Relaxed surfaces of AgIn2AsTe2 (I-4m2)

Miller indices refer to the conventional cell with roughly a = 4.5 Å, c = 19.5 Å. A slab's termination, or an adsorbate's site, needn't be the most stable one. Unless it was free, the lattice is the bulk crystal's, which may come from another functional.

A (100) slab (5 Ag, 5 As, 10 In and 10 Te atoms), relaxed in r2SCAN+rVV10:
30
Lattice="4.4238 0 0 0 19.3551 0 0 0 23.2476" pbc="T T F"
Te 2.212 11.389 6.792
Te 2.212 17.52 6.93
As 2.212 4.779 7.058
In 0 6.006 7.737
In 0 12.722 7.817
Ag 0 18.838 7.806
Ag 2.212 9.959 9.207
In 2.212 16.191 9.278
Te 0 1.734 9.358
In 2.212 3.478 9.383
Te 0 8.256 9.405
As 0 14.656 9.494
Ag 0 0.121 11.624
As 2.212 4.965 11.624
In 0 6.477 11.624
Te 2.212 11.378 11.624
In 0 13.139 11.624
Te 2.212 17.752 11.624
Te 0 8.256 13.843
As 0 14.656 13.753
Te 0 1.734 13.889
In 2.212 3.478 13.865
Ag 2.212 9.959 14.041
In 2.212 16.191 13.969
In 0 12.722 15.43
Ag 0 18.838 15.442
In 0 6.006 15.511
As 2.212 4.779 16.189
Te 2.212 17.52 16.318
Te 2.212 11.389 16.456

A (100) slab (8 Ag, 8 As, 16 In and 16 Te atoms), relaxed in r2SCAN+rVV10 with the first 12 atoms held:
48
Lattice="4.4238 0 0 0 19.3551 0 0 0 29.8832" pbc="T T F"
Te 0 1.646 13.836
In 2.212 3.368 13.836
Te 0 8.032 13.836
Ag 2.212 9.678 13.836
As 0 14.516 13.836
In 2.212 15.987 13.836
Ag 0 0 16.048
As 2.212 4.839 16.048
In 0 6.31 16.048
Te 2.212 11.323 16.048
In 0 13.046 16.048
Te 2.212 17.71 16.048
Te 2.212 11.349 6.761
Te 2.212 17.322 6.936
As 2.212 4.698 7.051
In 0 5.919 7.749
Ag 0 18.661 7.778
In 0 12.625 7.871
Ag 2.212 9.845 9.12
Te 0 1.598 9.276
In 2.212 3.339 9.336
In 2.212 16.031 9.309
Te 0 8.146 9.436
As 0 14.517 9.607
Te 2.212 11.239 11.549
Ag 0 0.028 11.553
As 2.212 4.81 11.591
In 0 6.309 11.631
Te 2.212 17.685 11.606
In 0 12.966 11.738
In 2.212 3.288 18.145
Te 0 1.561 18.335
Te 0 8.008 18.277
Ag 2.212 9.705 18.331
As 0 14.488 18.292
In 2.212 15.986 18.252
As 2.212 4.84 20.277
Te 2.212 17.823 20.447
In 0 13.016 20.548
In 0 6.354 20.574
Te 2.212 11.276 20.607
Ag 0 0.168 20.764
In 2.212 2.947 22.012
Ag 2.212 8.983 22.105
In 2.212 15.597 22.134
As 0 14.376 22.832
Te 0 7.645 22.947
Te 0 1.672 23.123
